Relaxed structures: F-43m NiMnSb(100) on F-43m CdTe(100)

5 cells of NiMnSb(100) on 4 of CdTe(100), with [01-3] along [01-1]; the film is strained by −0.5% and −0.5% in the plane and +0.5% along its normal. The learned potential PET-MAD placed the film on the substrate, for up to three pairs of terminations. DFT then relaxed up to 6 Å on each side of the interface, with the rest of the substrate held and the rest of the film rigid, and the same atoms of each slab alone.

The interface (28 Cd, 20 Mn, 20 Ni, 20 Sb and 28 Te atoms), relaxed in r2SCAN+rVV10:
116
Lattice="0 9.2304 0 -9.2304 0 0 0 0 44.8" pbc="T T F"
Cd -6.926 2.304 6.62
Cd -2.311 6.919 6.62
Te -4.296 2.308 6.652
Te -0.323 2.311 6.656
Te -8.912 6.923 6.652
Te -4.938 6.926 6.656
Cd -4.615 0.003 8.336
Cd 0 0.001 8.332
Cd -4.615 4.616 8.332
Cd 0 4.618 8.336
Te -6.925 0.015 9.982
Te -6.922 4.602 9.982
Te -2.309 4.63 9.982
Te -2.307 9.217 9.982
Cd -6.923 2.308 11.607
Cd -2.308 2.308 11.607
Cd -6.923 6.923 11.607
Cd -2.308 6.923 11.607
Te -4.615 2.308 13.239
Te 0 2.308 13.239
Te -4.615 6.923 13.239
Te 0 6.923 13.239
Cd -4.615 0 14.871
Cd 0 0 14.871
Cd -4.615 4.615 14.871
Cd 0 4.615 14.871
Te -6.923 0 16.503
Te -2.308 0 16.503
Te -6.923 4.615 16.503
Te -2.308 4.615 16.503
Cd -6.923 2.308 18.134
Cd -2.308 2.308 18.134
Cd -6.923 6.923 18.134
Cd -2.308 6.923 18.134
Te -4.615 2.308 19.766
Te 0 2.308 19.766
Te -4.615 6.923 19.766
Te 0 6.923 19.766
Cd -4.615 0 21.398
Cd 0 0 21.398
Cd -4.615 4.615 21.398
Cd 0 4.615 21.398
Te -2.323 0.305 22.954
Te -6.915 4.314 22.997
Te -6.911 0.415 23.09
Te -2.331 4.346 23.119
Cd -7.049 6.958 23.462
Cd -2.277 6.993 23.877
Te -9.028 7.061 25.545
Cd -2.591 4.059 26.047
Cd -8.32 1.097 26.126
Te -1.893 1.206 26.449
Te -5.647 3.133 26.435
Te -3.895 6.953 26.385
Cd -8.358 4.394 26.481
Cd -6.381 8.265 26.57
Ni -4.517 4.939 27.806
Ni -6.436 1.247 27.907
Ni -0.888 3.076 27.857
Ni -8.287 6.775 27.904
Ni -2.778 8.631 27.913
Sb -4.597 0.334 29.349
Mn -1.825 1.24 29.303
Sb -8.274 2.174 29.345
Mn -5.491 3.11 29.276
Sb -2.723 4.022 29.332
Mn -9.207 4.932 29.302
Sb -6.424 5.859 29.308
Mn -3.656 6.784 29.314
Sb -0.906 7.721 29.326
Mn -7.366 8.636 29.324
Ni -9.2 0.326 30.814
Ni -3.662 2.186 30.81
Ni -7.347 4.023 30.806
Ni -1.812 5.865 30.804
Ni -5.513 7.703 30.809
Mn -4.585 0.325 32.269
Sb -1.817 1.251 32.275
Mn -8.278 2.178 32.272
Sb -5.506 3.097 32.274
Mn -2.735 4.024 32.274
Sb -9.196 4.945 32.275
Mn -6.429 5.865 32.264
Sb -3.661 6.789 32.279
Mn -0.896 7.712 32.267
Sb -7.354 8.632 32.281
Ni -6.431 1.251 33.749
Ni -0.893 3.097 33.749
Ni -4.585 4.943 33.749
Ni -8.277 6.789 33.749
Ni -2.739 8.635 33.749
Sb -4.585 0.328 35.223
Mn -1.816 1.251 35.223
Sb -8.277 2.174 35.223
Mn -5.508 3.097 35.223
Sb -2.739 4.02 35.223
Mn -9.2 4.943 35.223
Sb -6.431 5.866 35.223
Mn -3.662 6.789 35.223
Sb -0.893 7.712 35.223
Mn -7.354 8.635 35.223
Ni -9.2 0.328 36.698
Ni -3.662 2.174 36.698
Ni -7.354 4.02 36.698
Ni -1.816 5.866 36.698
Ni -5.508 7.712 36.698
Mn -4.585 0.328 38.172
Sb -1.816 1.251 38.172
Mn -8.277 2.174 38.172
Sb -5.508 3.097 38.172
Mn -2.739 4.02 38.172
Sb -9.2 4.943 38.172
Mn -6.431 5.866 38.172
Sb -3.662 6.789 38.172
Mn -0.893 7.712 38.172
Sb -7.354 8.635 38.172

The strained slab of F-43m NiMnSb(100) alone (20 Mn, 20 Ni and 20 Sb atoms), relaxed in r2SCAN+rVV10:
60
Lattice="0 9.2304 0 -9.2304 0 0 0 0 24" pbc="T T F"
Ni -6.43 1.247 6.974
Ni -0.892 3.093 6.974
Ni -4.584 4.939 6.974
Ni -8.276 6.785 6.974
Ni -2.738 8.631 6.974
Sb -4.584 0.324 8.256
Mn -1.815 1.247 8.344
Sb -8.276 2.17 8.256
Mn -5.508 3.094 8.344
Sb -2.738 4.016 8.256
Mn -9.2 4.939 8.344
Sb -6.43 5.862 8.256
Mn -3.662 6.786 8.344
Sb -0.892 7.709 8.256
Mn -7.354 8.632 8.344
Ni -9.2 0.325 9.784
Ni -3.661 2.171 9.784
Ni -7.354 4.017 9.784
Ni -1.815 5.863 9.784
Ni -5.507 7.709 9.784
Mn -4.584 0.325 11.225
Mn -8.277 2.171 11.225
Mn -2.738 4.017 11.225
Mn -6.43 5.863 11.225
Mn -0.892 7.709 11.225
Sb -1.815 1.248 11.28
Sb -5.507 3.094 11.28
Sb -9.2 4.94 11.28
Sb -3.661 6.786 11.28
Sb -7.354 8.632 11.28
Ni -6.431 1.248 12.737
Ni -0.892 3.094 12.737
Ni -4.584 4.94 12.737
Ni -8.277 6.786 12.737
Ni -2.738 8.632 12.737
Sb -4.584 0.325 14.212
Mn -1.815 1.248 14.212
Sb -8.277 2.171 14.212
Mn -5.508 3.094 14.212
Sb -2.738 4.017 14.212
Mn -9.2 4.94 14.212
Sb -6.431 5.863 14.212
Mn -3.661 6.786 14.212
Sb -0.892 7.709 14.212
Mn -7.354 8.632 14.212
Ni -9.2 0.325 15.686
Ni -3.661 2.171 15.686
Ni -7.354 4.017 15.686
Ni -1.815 5.863 15.686
Ni -5.508 7.709 15.686
Mn -4.584 0.325 17.161
Sb -1.815 1.248 17.161
Mn -8.277 2.171 17.161
Sb -5.508 3.094 17.161
Mn -2.738 4.017 17.161
Sb -9.2 4.94 17.161
Mn -6.431 5.863 17.161
Sb -3.661 6.786 17.161
Mn -0.892 7.709 17.161
Sb -7.354 8.632 17.161

The interface (28 Cd, 20 Mn, 20 Ni, 20 Sb and 28 Te atoms), relaxed in r2SCAN+rVV10:
116
Lattice="0 9.2304 0 -9.2304 0 0 0 0 48" pbc="T T F"
Te -0.024 2.299 7.076
Te -4.64 6.915 7.076
Cd -9.229 0.595 9.146
Cd -9.217 4.02 9.136
Cd -4.614 5.21 9.146
Cd -4.602 8.635 9.136
Te -6.919 0.006 10.66
Te -2.306 0.007 10.672
Te -6.921 4.622 10.672
Te -2.304 4.622 10.66
Cd -6.899 2.311 12.316
Cd -2.329 2.32 12.317
Cd -6.945 6.935 12.317
Cd -2.283 6.926 12.316
Te -4.615 2.308 13.938
Te 0 2.308 13.938
Te -4.615 6.923 13.938
Te 0 6.923 13.938
Cd -4.615 0 15.569
Cd 0 0 15.569
Cd -4.615 4.615 15.569
Cd 0 4.615 15.569
Te -6.923 0 17.201
Te -2.308 0 17.201
Te -6.923 4.615 17.201
Te -2.308 4.615 17.201
Cd -6.923 2.308 18.833
Cd -2.308 2.308 18.833
Cd -6.923 6.923 18.833
Cd -2.308 6.923 18.833
Te -4.615 2.308 20.465
Te 0 2.308 20.465
Te -4.615 6.923 20.465
Te 0 6.923 20.465
Cd -4.615 0 22.096
Cd 0 0 22.096
Cd -4.615 4.615 22.096
Cd 0 4.615 22.096
Te -6.923 0 23.728
Te -2.308 0 23.728
Te -6.923 4.615 23.728
Te -2.308 4.615 23.728
Cd -7.034 2.293 25.368
Cd -2.447 2.344 25.363
Cd -2.384 6.917 25.419
Cd -6.704 6.964 25.38
Te -9.113 6.433 26.796
Te -0.125 1.795 26.861
Te -4.734 2.647 26.942
Te -4.577 7.32 27.311
Cd -8.728 4.185 28.563
Cd -4.396 0.582 28.962
Cd -5.245 5.085 28.995
Cd -0.207 7.749 29.178
Te -2.351 4.016 29.293
Te -7.304 1.67 29.394
Ni -4.859 7.572 30.457
Ni -6.825 3.79 30.576
Ni -1.151 5.695 30.646
Ni -3.035 2.079 30.67
Ni -8.581 0.207 30.815
Mn -3.974 0.182 31.943
Mn -5.811 5.71 31.908
Sb -4.923 2.953 32.047
Sb -3.052 6.673 31.983
Sb -6.682 8.441 32.03
Sb -1.241 1.103 32.078
Mn -7.69 2.041 32.148
Mn -2.106 3.891 32.085
Sb -8.549 4.821 32.062
Mn -0.281 7.558 32.065
Ni -5.811 1.091 33.535
Ni -3.978 4.825 33.5
Ni -7.637 6.646 33.535
Ni -2.149 8.481 33.533
Ni -0.283 2.967 33.553
Sb -3.972 0.186 34.999
Mn -1.211 1.109 34.998
Sb -7.657 2.03 35.018
Mn -4.892 2.96 34.983
Sb -2.136 3.892 35.005
Mn -8.581 4.81 35.001
Sb -5.809 5.723 34.991
Mn -3.051 6.647 34.977
Sb -0.276 7.573 34.999
Mn -6.737 8.49 34.993
Ni -8.586 0.189 36.475
Ni -3.047 2.035 36.475
Ni -6.74 3.882 36.475
Ni -1.201 5.728 36.475
Ni -4.894 7.574 36.475
Mn -3.97 0.189 37.95
Sb -1.201 1.112 37.95
Mn -7.663 2.035 37.95
Sb -4.894 2.959 37.95
Mn -2.124 3.882 37.95
Sb -8.586 4.805 37.95
Mn -5.817 5.728 37.95
Sb -3.047 6.651 37.95
Mn -0.278 7.574 37.95
Sb -6.74 8.497 37.95
Ni -5.817 1.112 39.424
Ni -0.278 2.959 39.424
Ni -3.97 4.805 39.424
Ni -7.663 6.651 39.424
Ni -2.124 8.497 39.424
Sb -3.97 0.189 40.899
Mn -1.201 1.112 40.899
Sb -7.663 2.035 40.899
Mn -4.894 2.959 40.899
Sb -2.124 3.882 40.899
Mn -8.586 4.805 40.899
Sb -5.817 5.728 40.899
Mn -3.047 6.651 40.899
Sb -0.278 7.574 40.899
Mn -6.74 8.497 40.899

The interface (28 Cd, 20 Mn, 20 Ni, 20 Sb and 28 Te atoms), relaxed in r2SCAN+rVV10:
116
Lattice="0 9.2304 0 -9.2304 0 0 0 0 46.08" pbc="T T F"
Cd -6.926 2.304 6.628
Cd -2.311 6.919 6.628
Te -4.296 2.308 6.66
Te -0.323 2.311 6.664
Te -8.912 6.923 6.66
Te -4.938 6.926 6.664
Cd -4.615 0.003 8.344
Cd 0 0.001 8.34
Cd -4.615 4.616 8.34
Cd 0 4.618 8.344
Te -6.925 0.015 9.99
Te -6.922 4.602 9.99
Te -2.309 4.63 9.99
Te -2.307 9.217 9.99
Cd -6.923 2.308 11.615
Cd -2.308 2.308 11.615
Cd -6.923 6.923 11.615
Cd -2.308 6.923 11.615
Te -4.615 2.308 13.247
Te 0 2.308 13.247
Te -4.615 6.923 13.247
Te 0 6.923 13.247
Cd -4.615 0 14.879
Cd 0 0 14.879
Cd -4.615 4.615 14.879
Cd 0 4.615 14.879
Te -6.923 0 16.51
Te -2.308 0 16.51
Te -6.923 4.615 16.51
Te -2.308 4.615 16.51
Cd -6.923 2.308 18.142
Cd -2.308 2.308 18.142
Cd -6.923 6.923 18.142
Cd -2.308 6.923 18.142
Te -4.615 2.308 19.774
Te 0 2.308 19.774
Te -4.615 6.923 19.774
Te 0 6.923 19.774
Cd -4.615 0 21.406
Cd 0 0 21.406
Cd -4.615 4.615 21.406
Cd 0 4.615 21.406
Te -2.288 0.297 22.959
Te -6.933 4.586 22.967
Te -6.91 9.184 23.05
Te -2.329 4.398 23.182
Cd -2.208 6.991 24.01
Cd -6.5 2.261 24.652
Cd -7.412 6.895 24.664
Cd -1.236 1.076 25.643
Te -4.095 1.582 26.236
Te -0.49 7.622 26.224
Te -8.601 3.022 26.328
Te -5.485 5.74 26.332
Cd -2.298 4.525 26.381
Cd -4.895 8.295 26.987
Mn -4.123 0.99 29.047
Mn -7.906 2.635 28.983
Mn -6.088 6.242 29.009
Mn -0.489 8.153 29.006
Mn -2.352 4.472 29.136
Sb -6.987 9.122 29.119
Sb -1.409 1.724 29.211
Sb -8.824 5.394 29.221
Sb -3.184 7.252 29.215
Sb -5.132 3.596 29.255
Ni -6.056 1.701 30.62
Ni -7.865 7.273 30.608
Ni -2.339 9.115 30.647
Ni -0.493 3.554 30.674
Ni -4.194 5.456 30.66
Sb -4.196 0.81 32.086
Mn -1.423 1.718 32.115
Sb -7.874 2.646 32.096
Mn -5.118 3.572 32.112
Sb -2.348 4.496 32.11
Mn -8.8 5.423 32.102
Sb -6.044 6.345 32.095
Mn -3.268 7.279 32.114
Sb -0.487 8.181 32.088
Mn -6.958 9.104 32.086
Ni -8.802 0.798 33.579
Ni -3.27 2.646 33.585
Ni -6.96 4.496 33.585
Ni -1.42 6.345 33.583
Ni -5.115 8.192 33.579
Mn -4.191 0.803 35.05
Sb -1.421 1.726 35.05
Mn -7.883 2.649 35.05
Sb -5.114 3.572 35.05
Mn -2.345 4.495 35.05
Sb -8.806 5.419 35.05
Mn -6.037 6.342 35.05
Sb -3.268 7.265 35.05
Mn -0.498 8.188 35.05
Sb -6.96 9.111 35.05
Ni -6.037 1.726 36.524
Ni -0.498 3.572 36.524
Ni -4.191 5.419 36.524
Ni -7.883 7.265 36.524
Ni -2.345 9.111 36.524
Sb -4.191 0.803 37.999
Mn -1.421 1.726 37.999
Sb -7.883 2.649 37.999
Mn -5.114 3.572 37.999
Sb -2.345 4.495 37.999
Mn -8.806 5.419 37.999
Sb -6.037 6.342 37.999
Mn -3.268 7.265 37.999
Sb -0.498 8.188 37.999
Mn -6.96 9.111 37.999
Ni -8.806 0.803 39.473
Ni -3.268 2.649 39.473
Ni -6.96 4.495 39.473
Ni -1.421 6.342 39.473
Ni -5.114 8.188 39.473

The strained slab of F-43m NiMnSb(100) alone (20 Mn, 20 Ni and 20 Sb atoms), relaxed in r2SCAN+rVV10:
60
Lattice="0 9.2304 0 -9.2304 0 0 0 0 24" pbc="T T F"
Sb -1.425 1.72 6.783
Sb -5.117 3.566 6.783
Sb -8.809 5.412 6.783
Sb -3.271 7.258 6.783
Sb -6.963 9.104 6.783
Mn -4.194 0.797 6.878
Mn -7.886 2.643 6.878
Mn -2.348 4.489 6.878
Mn -6.04 6.335 6.878
Mn -0.502 8.181 6.878
Ni -6.04 1.72 8.324
Ni -0.502 3.566 8.324
Ni -4.194 5.412 8.324
Ni -7.886 7.259 8.324
Ni -2.348 9.105 8.324
Mn -1.425 1.72 9.741
Mn -5.117 3.566 9.741
Mn -8.809 5.412 9.741
Mn -3.271 7.259 9.741
Mn -6.963 9.105 9.741
Sb -4.194 0.797 9.813
Sb -7.886 2.643 9.813
Sb -2.348 4.489 9.813
Sb -6.04 6.335 9.813
Sb -0.502 8.181 9.813
Ni -8.809 0.797 11.27
Ni -3.271 2.643 11.27
Ni -6.963 4.489 11.27
Ni -1.425 6.335 11.27
Ni -5.117 8.182 11.27
Mn -4.194 0.797 12.737
Sb -1.425 1.72 12.737
Mn -7.886 2.643 12.737
Sb -5.117 3.567 12.737
Mn -2.348 4.489 12.737
Sb -8.809 5.413 12.737
Mn -6.04 6.336 12.737
Sb -3.271 7.259 12.737
Mn -0.502 8.182 12.737
Sb -6.963 9.105 12.737
Ni -6.04 1.72 14.212
Ni -0.502 3.567 14.212
Ni -4.194 5.413 14.212
Ni -7.886 7.259 14.212
Ni -2.348 9.105 14.212
Sb -4.194 0.797 15.686
Mn -1.425 1.72 15.686
Sb -7.886 2.643 15.686
Mn -5.117 3.567 15.686
Sb -2.348 4.489 15.686
Mn -8.809 5.413 15.686
Sb -6.04 6.336 15.686
Mn -3.271 7.259 15.686
Sb -0.502 8.182 15.686
Mn -6.963 9.105 15.686
Ni -8.809 0.797 17.161
Ni -3.271 2.643 17.161
Ni -6.963 4.489 17.161
Ni -1.425 6.336 17.161
Ni -5.117 8.182 17.161
